Relaxed point defects in NdAlO3 (R-3c)

Each is one defect in a periodic cell, named by the atoms that it adds and removes. Nearby atoms may have rearranged, and its site needn't be the most stable one. Unless it was free, the lattice is the bulk crystal's, which may come from another functional.

One interstitial Li atom (Al16LiNd16O48, charge +1), loosely relaxed in r2SCAN:
81
Lattice="-5.3349 3.0801 8.6093 -5.3349 -3.0801 -8.6093 0 -6.1602 8.6093" pbc="T T T"
Nd -5.323 -3.116 -5.332
Al -7.983 -1.541 -4.285
O -5.66 -4.576 -3.284
O -3.894 -2.527 -3.274
O -6.572 -2.051 -3.13
Al -5.351 -3.096 -2.161
Nd -2.398 -1.2 -1.327
O -4.112 -4.25 -1.187
Nd -8.001 -1.509 -1.123
Nd -5.332 -6.239 -1.015
O -6.759 -3.598 -0.996
O -4.889 -1.644 -0.986
Li -3.643 -2.821 -0.437
Al -5.281 -0.059 0.004
O -6.717 -0.948 0.917
O -1.421 -0.892 0.866
O -3.89 -5.71 1.004
O -5.638 -7.712 1.063
O -6.596 -5.198 1.14
O -8.281 -3.113 1.127
O -3.06 -3.178 1.16
Nd -5.522 -3.085 1.18
O -9.391 -0.64 1.245
O -4.052 -0.601 1.295
Al -5.318 -6.19 2.143
Al -2.694 -1.547 2.146
Al -8.031 -1.54 2.173
O -1.295 -2.46 3.012
Nd -2.648 -4.59 3.149
O -6.667 -2.463 3.124
O -4.083 -7.17 3.176
Nd -8.001 -4.621 3.206
O -5.047 -4.623 3.221
O -7.702 0.011 3.205
O -2.364 0.011 3.242
O -6.73 -6.715 3.297
Nd -5.308 -0.028 3.294
O -9.309 -2.14 3.401
O -3.982 -2.138 3.42
Al -5.343 -3.073 4.338
Al -0.01 -3.05 4.286
O -6.695 -4.038 5.218
O -1.389 -3.948 5.171
Nd -5.332 -6.129 5.311
O -2.911 -6.11 5.327
O -3.906 0.547 5.345
O -8.284 -6.165 5.392
Nd -8.028 -1.58 5.434
O -5.652 -1.521 5.401
Nd -2.694 -1.542 5.421
O -6.538 1.047 5.38
O -4.053 -3.692 5.539
O -9.381 -3.707 5.551
Al -2.646 -4.53 6.409
Al -7.96 -4.636 6.468
Al -5.353 0.004 6.46
O -6.552 -5.619 7.348
O -1.181 -5.432 7.297
O -7.621 -3.113 7.517
O -2.388 -3.029 7.486
O -4.131 -0.978 7.514
O -5.087 1.557 7.539
Nd -5.261 -3.158 7.589
O -6.879 -0.445 7.59
O -9.223 -5.259 7.723
O -3.86 -5.278 7.683
Al -10.623 -6.14 8.626
Al -7.966 -1.674 8.621
Al -2.679 -1.543 8.61
O -5.59 -4.623 9.636
O -3.902 -2.562 9.624
Nd -5.36 0.055 9.619
Nd -7.973 -4.696 9.741
O -6.543 -2.073 9.71
Nd -2.687 -4.665 9.783
Al -5.323 -3.081 10.731
O -4.074 -4.071 11.791
O -6.742 -3.626 11.837
O -5.036 -1.544 11.84
Al -7.991 -4.622 12.869
Nd -5.292 -2.983 13.846

One interstitial Li atom (Al16LiNd16O48, charge -1), loosely relaxed in r2SCAN:
81
Lattice="-5.3349 3.0801 8.6093 -5.3349 -3.0801 -8.6093 0 -6.1602 8.6093" pbc="T T T"
Nd -5.354 -3.087 -5.382
O -6.464 -2.231 -3.388
O -5.337 -4.641 -3.178
O -3.761 -2.471 -3.092
Al -5.315 -3.082 -2.134
Nd -2.33 -1.349 -1.327
O -6.874 -3.701 -1.179
Nd -5.331 -6.157 -1.078
Nd -7.972 -1.536 -1.095
O -5.295 -1.507 -1.139
O -4.248 -3.949 -0.838
Al -2.678 -4.61 -0.001
Li -3.993 -2.315 -0.011
Al -5.3 -0.024 -0.016
O -3.73 -0.685 0.82
O -6.536 -5.421 0.915
O -9.096 -0.674 0.904
O -5.301 -7.774 1.148
O -8.08 -3.15 1.128
O -2.682 -3.127 1.12
O -3.818 -5.568 1.219
O -6.453 -0.968 1.201
O -1.103 -0.936 1.159
Nd -5.649 -3.286 1.306
Al -2.664 -1.553 2.116
Al -5.318 -6.236 2.173
Al -8.016 -1.54 2.156
O -6.848 -6.832 3.102
O -4.215 -2.168 3.076
O -9.536 -2.134 3.105
Nd -8.049 -4.686 3.247
O -5.311 -4.662 3.241
Nd -2.648 -4.625 3.214
O -7.935 0.007 3.192
Nd -5.327 -0.009 3.209
O -2.639 0.006 3.16
O -4.186 -7.079 3.401
O -6.874 -2.467 3.386
O -1.512 -2.405 3.368
Al -10.659 -3.065 4.299
Al -5.324 -3.086 4.331
Al -2.651 1.51 4.293
O -9.139 -3.743 5.23
O -3.789 -3.717 5.19
O -6.437 0.911 5.207
O -8.001 -6.2 5.419
Nd -5.324 -6.177 5.38
O -2.666 -6.133 5.352
O -5.376 -1.562 5.4
Nd -7.984 -1.545 5.384
Nd -2.625 -1.542 5.367
O -6.452 -4.001 5.533
O -1.128 -3.96 5.492
O -3.776 0.582 5.488
Al -2.659 -4.56 6.42
Al -5.294 -0.016 6.436
Al -7.976 -4.609 6.464
O -9.479 -5.214 7.421
O -4.16 -5.224 7.377
O -2.674 -3.02 7.444
O -6.859 -0.586 7.393
Nd -5.336 -3.084 7.535
O -7.972 -3.026 7.484
O -5.232 1.594 7.467
O -6.833 -5.494 7.691
O -1.44 -5.373 7.679
O -4.216 -0.882 7.689
Al -10.593 -6.144 8.621
Al -2.717 -1.57 8.581
O -6.481 -2.222 9.511
O -5.341 -4.689 9.717
Nd -7.975 -4.628 9.668
Nd -2.645 -4.633 9.675
Nd -5.333 -0.026 9.688
O -3.833 -2.505 9.777
Al -5.335 -3.106 10.738
O -6.859 -3.716 11.669
O -5.309 -1.515 11.783
O -4.174 -3.973 11.974
Al -7.988 -4.629 12.872
Nd -5.268 -3.031 13.949

One interstitial Li atom (Al16LiNd16O48, charge -3), loosely relaxed in r2SCAN:
81
Lattice="-5.3349 3.0801 8.6093 -5.3349 -3.0801 -8.6093 0 -6.1602 8.6093" pbc="T T T"
Nd -5.334 -3.101 -5.373
Al -5.346 -6.163 -4.251
O -6.499 -2.164 -3.365
O -5.471 -4.622 -3.25
O -3.885 -2.52 -3.225
Al -5.394 -3.119 -2.175
O -6.892 -3.755 -1.261
Nd -3.025 -1.342 -1.335
Nd -5.333 -6.192 -1.061
Nd -8.016 -1.555 -1.065
O -4.229 -4.031 -0.993
O -5.402 -1.587 -1.023
Al -7.96 -4.644 -0.031
Al -2.663 -4.588 -0.01
O -6.454 -5.241 0.929
O -5.393 -7.689 1.028
O -7.937 -3.036 1.024
O -2.777 -3.041 1.02
O -9.106 -0.593 0.992
O -3.827 -0.573 0.967
Nd -5.322 -3.074 1.065
O -3.815 -5.503 1.205
O -6.444 -0.868 1.261
O -1.1 -0.928 1.254
Al -5.338 -6.167 2.141
Al -2.652 -1.552 2.127
Al -7.942 -1.504 2.177
O -6.862 -6.829 3.059
O -4.183 -2.187 3.089
Nd -8.003 -4.615 3.245
Nd -2.688 -4.633 3.221
O -9.452 -2.104 3.226
O -4.177 -7.119 3.286
O -5.26 -4.643 3.252
O -7.865 -0.002 3.251
Nd -5.324 -0.018 3.26
O -2.605 -0.043 3.261
O -6.837 -2.461 3.364
O -1.523 -2.514 3.351
Al -5.337 -3.082 4.311
Al -2.665 1.538 4.3
O -2.738 -6.104 5.285
O -9.162 -3.663 5.328
O -3.805 -3.655 5.274
O -5.398 -1.5 5.349
O -6.479 0.973 5.263
Nd -5.333 -6.168 5.368
O -8.075 -6.141 5.36
Nd -7.997 -1.52 5.371
Nd -2.684 -1.524 5.357
O -1.139 -3.985 5.548
O -3.818 0.643 5.522
O -6.474 -3.955 5.553
Al -2.658 -4.59 6.444
Al -7.998 -4.617 6.469
Al -5.35 0.007 6.483
O -9.521 -5.28 7.405
O -4.204 -5.259 7.399
O -6.903 -0.615 7.357
O -1.53 -5.569 7.632
O -7.944 -3.096 7.583
Nd -5.345 -3.09 7.558
O -2.602 -3.123 7.569
O -4.176 -0.97 7.645
O -5.225 1.497 7.592
O -6.885 -5.541 7.685
Al -5.377 -6.139 8.642
Li -6.667 0.768 8.609
Al -5.339 3.045 8.622
O -6.47 -2.137 9.584
Nd -8.008 -4.588 9.681
O -5.398 -4.58 9.651
Nd -2.651 -4.612 9.657
O -3.797 -2.445 9.823
Nd -4.978 -0.201 9.944
Al -5.344 -3.113 10.776
O -6.861 -3.718 11.673
O -4.195 -4.05 11.943
O -5.263 -1.599 11.936
Al -7.991 -4.621 12.861
Nd -5.31 -3.075 13.994

One interstitial Li atom (Al16LiNd16O48, charge -2, atomic moments summing to 0.8 μB), loosely relaxed in r2SCAN:
81
Lattice="-5.3349 3.0801 8.6093 -5.3349 -3.0801 -8.6093 0 -6.1602 8.6093" pbc="T T T"
Nd -5.34 -3.098 -5.372
Al -5.341 -6.167 -4.249
O -6.502 -2.163 -3.364
O -5.461 -4.621 -3.25
O -3.883 -2.504 -3.21
Al -5.396 -3.118 -2.174
O -6.894 -3.751 -1.254
Nd -3.02 -1.345 -1.328
Nd -5.332 -6.19 -1.071
Nd -8.013 -1.548 -1.063
O -4.229 -4.02 -0.985
O -5.387 -1.581 -1.035
Al -7.96 -4.646 -0.024
Al -2.665 -4.589 -0.01
O -6.45 -5.242 0.931
O -5.397 -7.692 1.028
O -7.95 -3.043 1.037
O -2.772 -3.042 1.022
O -9.109 -0.603 0.989
O -3.818 -0.577 0.951
Nd -5.324 -3.07 1.069
O -3.811 -5.504 1.207
O -6.442 -0.873 1.256
O -1.096 -0.939 1.25
Al -5.334 -6.169 2.136
Al -2.652 -1.551 2.13
Al -7.94 -1.506 2.176
O -6.859 -6.827 3.065
O -4.182 -2.185 3.088
O -5.262 -4.64 3.25
Nd -2.685 -4.626 3.221
O -9.453 -2.119 3.211
O -4.184 -7.114 3.29
Nd -7.964 -4.629 3.274
O -1.516 -2.517 3.346
O -7.876 -0.002 3.252
Nd -5.326 -0.021 3.25
O -2.603 -0.045 3.258
O -6.835 -2.461 3.367
Al -5.331 -3.073 4.312
Al -2.67 1.529 4.298
Nd -5.372 -6.153 5.337
O -2.755 -6.11 5.29
O -9.151 -3.67 5.319
O -3.805 -3.654 5.269
O -6.484 0.974 5.263
O -8.074 -6.144 5.361
Nd -7.998 -1.528 5.374
O -5.399 -1.499 5.353
Nd -2.674 -1.527 5.356
O -6.478 -3.956 5.546
O -1.138 -3.992 5.548
O -3.82 0.642 5.523
Al -2.664 -4.592 6.441
Al -8.003 -4.615 6.476
Al -5.35 0.007 6.481
O -9.525 -5.28 7.404
O -4.215 -5.27 7.377
O -6.906 -0.604 7.36
O -1.541 -5.579 7.636
O -7.94 -3.091 7.582
Nd -5.354 -3.086 7.552
O -2.61 -3.129 7.578
O -5.23 1.498 7.589
O -6.885 -5.542 7.678
O -4.183 -0.966 7.658
Al -5.376 -6.138 8.635
Li -6.668 0.768 8.609
Al -5.337 3.046 8.621
O -5.392 -4.574 9.642
O -6.462 -2.125 9.586
Nd -8.003 -4.599 9.676
Nd -2.649 -4.62 9.669
O -3.786 -2.434 9.843
Nd -4.982 -0.198 9.939
Al -5.337 -3.112 10.779
O -6.864 -3.712 11.672
O -5.247 -1.594 11.93
O -4.198 -4.05 11.953
Al -7.995 -4.617 12.86
Nd -5.317 -3.072 14.003

One interstitial Li atom (Al16LiNd16O48, atomic moments summing to 0.7 μB), loosely relaxed in r2SCAN:
81
Lattice="-5.3349 3.0801 8.6093 -5.3349 -3.0801 -8.6093 0 -6.1602 8.6093" pbc="T T T"
Nd -5.357 -3.088 -5.373
Al -7.983 -1.562 -4.31
O -6.504 -2.243 -3.341
O -3.813 -2.576 -3.234
O -5.463 -4.706 -3.106
Al -5.31 -3.08 -2.137
Nd -2.347 -1.346 -1.304
O -5.126 -1.443 -1.229
Nd -5.335 -6.156 -1.077
O -6.821 -3.598 -1.055
Nd -7.985 -1.524 -1.086
O -4.197 -3.942 -0.899
Al -2.683 -4.615 0.002
Li -3.986 -2.317 -0.009
Al -5.294 -0.02 -0.019
O -9.145 -0.71 0.939
O -3.781 -0.692 0.883
O -6.565 -5.422 0.96
O -1.156 -1.038 1.037
O -3.867 -5.678 1.087
O -6.501 -1.064 1.07
O -5.455 -7.844 1.226
O -8.152 -3.216 1.213
O -2.852 -3.192 1.212
Nd -5.625 -3.287 1.288
Al -2.667 -1.555 2.12
Al -5.316 -6.244 2.168
Al -8.007 -1.546 2.156
O -7.804 0.059 3.102
O -2.514 0.071 3.089
O -6.794 -6.725 3.241
O -5.172 -4.619 3.183
Nd -2.672 -4.616 3.224
O -9.475 -2.057 3.228
O -4.163 -2.061 3.216
Nd -5.321 0.005 3.217
O -4.141 -7.083 3.343
Nd -8.041 -4.675 3.265
O -6.824 -2.454 3.348
O -1.472 -2.392 3.324
Al -10.664 -3.073 4.293
Al -5.325 -3.081 4.337
O -3.835 -3.713 5.25
O -6.488 0.898 5.243
O -9.185 -3.775 5.266
Nd -5.307 -6.177 5.367
O -2.806 -6.176 5.408
O -6.503 -4.102 5.412
O -1.183 -4.069 5.352
Nd -7.985 -1.565 5.377
Nd -2.625 -1.544 5.351
O -3.837 0.504 5.367
O -8.126 -6.255 5.499
O -5.507 -1.614 5.49
Al -2.66 -4.552 6.424
Al -5.304 -0.01 6.437
Al -7.977 -4.618 6.469
O -7.851 -2.974 7.404
O -2.521 -2.951 7.366
O -5.159 1.66 7.38
O -4.109 -5.116 7.507
Nd -5.352 -3.069 7.525
O -6.812 -0.49 7.523
O -1.412 -5.371 7.633
O -9.429 -5.127 7.556
O -6.789 -5.487 7.654
O -4.166 -0.845 7.655
Al -10.604 -6.147 8.622
Al -2.707 -1.569 8.58
O -6.522 -2.227 9.549
O -3.882 -2.589 9.645
Nd -7.966 -4.644 9.672
Nd -2.637 -4.646 9.672
Nd -5.328 -0.027 9.677
O -5.462 -4.741 9.798
Al -5.335 -3.097 10.733
O -5.185 -1.46 11.703
O -6.808 -3.615 11.79
O -4.128 -3.941 11.935
Al -7.987 -4.634 12.865
Nd -5.269 -3.04 13.941
